Relaxed crystal structures

CsLiSO4 (P63), relaxed in r2SCAN:
{"group": "P6_3", "cell": {"a": 5.455, "c": 8.895}, "sites": [["Cs", "2a", 0, 0, 0], ["S", "2b", "1/3", "2/3", 0.2942], ["Li", "2b", "1/3", "2/3", 0.6813], ["O", "2b", "1/3", "2/3", 0.4607], ["O", "6c", 0.4034, 0.4528, 0.2395]]}

CsLiSO4 (P31c), relaxed in r2SCAN:
{"group": "P31c", "cell": {"a": 5.455, "c": 8.893}, "sites": [["Cs", "2a", 0, 0, 0], ["S", "2b", "1/3", "2/3", 0.2943], ["Li", "2b", "1/3", "2/3", 0.6813], ["O", "2b", "1/3", "2/3", 0.4608], ["O", "6c", 0.403, 0.4525, 0.2396]]}

CsLiP2O6 (I-42m), relaxed in r2SCAN:
{"group": "I-42m", "cell": {"a": 8.118, "c": 10.015}, "sites": [["Cs", "4e", 0, 0, 0.3172], ["Li", "4d", 0, 0.5, 0.25], ["P", "8f", 0.2591, 0, 0], ["O", "8i", 0.1334, 0.1334, 0.0646], ["O", "16j", 0.0749, 0.3428, 0.8833]]}
